Relaxed surfaces of AlIn4As4Sb (I-4)

Miller indices refer to the conventional cell with roughly a = 9.7 Å, c = 6.1 Å. A slab's termination, or an adsorbate's site, needn't be the most stable one. Unless it was free, the lattice is the bulk crystal's, which may come from another functional.

A (120) slab (5 Al, 20 As, 20 In and 5 Sb atoms), relaxed in r2SCAN:
50
Lattice="6.1053 0 0 0 21.5614 0 0 0 23.2296" pbc="T T F"
Sb 4.657 21.54 6.849
As 4.723 4.318 7.041
As 4.612 8.866 7.076
As 4.511 12.8 7.061
As 4.767 17.178 7.253
In 3.294 2.255 7.748
In 3.52 6.558 7.662
In 3.307 19.272 7.802
Al 3.376 10.797 7.855
In 3.4 15.039 7.852
In 6.048 12.939 9.233
Sb 1.374 6.474 9.423
In 5.896 8.782 9.402
As 1.502 10.805 9.397
As 1.301 15.214 9.416
Al 5.957 17.23 9.41
In 5.991 21.544 9.379
In 5.86 4.179 9.457
As 1.293 19.268 9.474
As 1.45 2.131 9.606
As 4.382 0.141 11.54
As 4.57 17.248 11.498
In 3.005 19.412 11.525
Al 2.906 2.156 11.615
Sb 4.542 12.937 11.615
In 2.872 15.19 11.557
As 4.382 4.172 11.689
In 3.005 6.462 11.704
As 4.57 8.625 11.731
In 2.872 10.684 11.672
As 1.45 2.181 13.623
In 5.86 0.134 13.773
As 1.293 6.605 13.755
Al 5.957 8.643 13.819
As 1.301 10.66 13.813
As 1.502 15.069 13.832
In 5.896 17.092 13.828
Sb 1.374 19.4 13.806
In 5.991 4.33 13.85
In 6.048 12.934 13.997
In 3.307 6.602 15.428
In 3.4 10.835 15.377
Al 3.376 15.077 15.375
In 3.294 2.058 15.481
In 3.52 19.315 15.568
As 4.767 8.696 15.976
As 4.511 13.074 16.168
As 4.612 17.007 16.154
As 4.723 21.556 16.189
Sb 4.657 4.334 16.38

A (312) slab (5 Al, 20 As, 20 In and 5 Sb atoms), relaxed in r2SCAN with the first 10 atoms held:
50
Lattice="7.4705 0 0 2.4808 17.6114 0 0 0 23.2327" pbc="T T F"
As 2.416 4.351 11.485
In 7.399 10.514 11.491
Sb 4.983 0.877 11.62
In 4.984 3.672 11.625
As 4.984 11.605 11.623
Al 4.976 14.085 11.62
As 2.635 14.906 11.625
In 2.627 17.551 11.62
In 2.412 6.992 11.744
As 7.387 7.866 11.748
Sb 2.341 14.84 6.898
As 4.801 0.809 6.975
As 7.27 7.986 7.1
As 5.066 11.268 7.099
As 2.217 4.183 7.234
In 2.003 6.745 7.702
In 4.601 3.268 7.844
In 4.788 13.766 7.776
In 9.595 17.505 7.752
Al 7.168 10.302 7.854
In 6.179 17.606 9.257
Al 1.256 3.524 9.41
As 6.38 4.362 9.449
In 6.386 7.01 9.418
In 3.802 10.721 9.386
As 8.701 11.435 9.351
In 8.725 14.112 9.442
As 1.266 1.032 9.469
Sb 3.757 7.936 9.481
As 6.196 14.959 9.631
As 6.16 14.934 13.649
As 6.272 4.572 13.748
In 1.265 3.536 13.767
Al 6.244 7.058 13.843
As 3.891 7.88 13.795
In 3.881 10.547 13.841
Sb 8.719 11.467 13.785
In 8.731 14.268 13.842
As 1.234 0.869 13.86
In 6.204 17.564 13.978
In 4.793 3.218 15.449
In 4.574 13.852 15.442
Al 9.63 17.377 15.354
In 2.149 6.858 15.468
In 6.968 10.261 15.566
As 7.203 7.708 16.024
As 2.345 15.087 16.124
As 5.064 0.706 16.154
Sb 2.329 4.208 16.337
As 4.715 11.358 16.252

A (110) slab (4 Al, 16 As, 16 In and 4 Sb atoms), relaxed in r2SCAN:
40
Lattice="6.1053 0 0 0 13.6366 0 0 0 27.9766" pbc="T T F"
In 2.69 0.312 7.219
Sb 0.823 11.008 7.394
As 1.787 6.238 8.475
In 0.323 8.43 8.534
As 5.067 12.605 8.54
In 3.056 11.016 9.37
As 1.493 1.84 9.635
In 0.441 4.298 9.638
As 4.346 8.781 10.072
Al 0.069 13.586 10.544
Al 2.99 6.781 10.569
As 4.452 4.843 11.153
As 1.497 11.753 11.381
In 3.12 2.565 11.621
In 0.033 9.591 11.933
As 4.673 0.583 12.418
As 1.55 7.464 12.504
In 5.946 5.568 13.261
In 3.024 12.377 13.405
Sb 1.558 3.413 13.805
Sb 4.611 10.224 14.171
In 6.077 1.26 14.572
In 2.894 8.068 14.715
As 4.603 6.172 15.473
As 1.62 13.053 15.558
In 3.086 4.046 16.043
In 0.067 11.072 16.356
As 4.549 1.884 16.596
As 1.4 8.793 16.824
Al 3.122 0.05 17.432
Al 6.043 6.856 17.408
As 1.294 4.856 17.905
In 3.494 9.339 18.339
As 4.546 11.797 18.342
In 0.004 2.62 18.607
As 2.014 1.031 19.436
In 3.376 5.207 19.443
As 4.84 7.399 19.501
Sb 3.876 2.629 20.582
In 5.743 13.325 20.758

A (100) slab (3 Al, 12 As, 12 In and 3 Sb atoms), relaxed in r2SCAN:
30
Lattice="6.1053 0 0 0 9.6425 0 0 0 29.5422" pbc="T T F"
As 4.229 5.808 8.091
In 6.1 4.209 8.46
As 1.906 2.746 9.08
In 5.738 7.508 9.478
Sb 4.377 0.256 9.565
Al 3.041 4.738 10.05
In 0.112 1.901 10.949
As 1.665 6.649 10.902
As 4.569 3.881 11.811
In 3.092 8.75 11.836
In 6.062 5.838 12.795
As 1.485 0.89 12.963
In 3.197 2.738 13.781
As 4.697 7.881 13.804
Al 0.05 0 14.771
Sb 1.62 4.821 14.771
As 4.697 1.762 15.739
In 3.197 6.904 15.761
As 1.485 8.753 16.579
In 6.062 3.805 16.747
In 3.092 0.892 17.707
As 4.569 5.762 17.731
As 1.665 2.994 18.641
In 0.112 7.741 18.593
Al 3.041 4.904 19.492
Sb 4.377 9.386 19.977
In 5.738 2.135 20.064
As 1.906 6.897 20.462
In 6.1 5.433 21.083
As 4.229 3.834 21.451
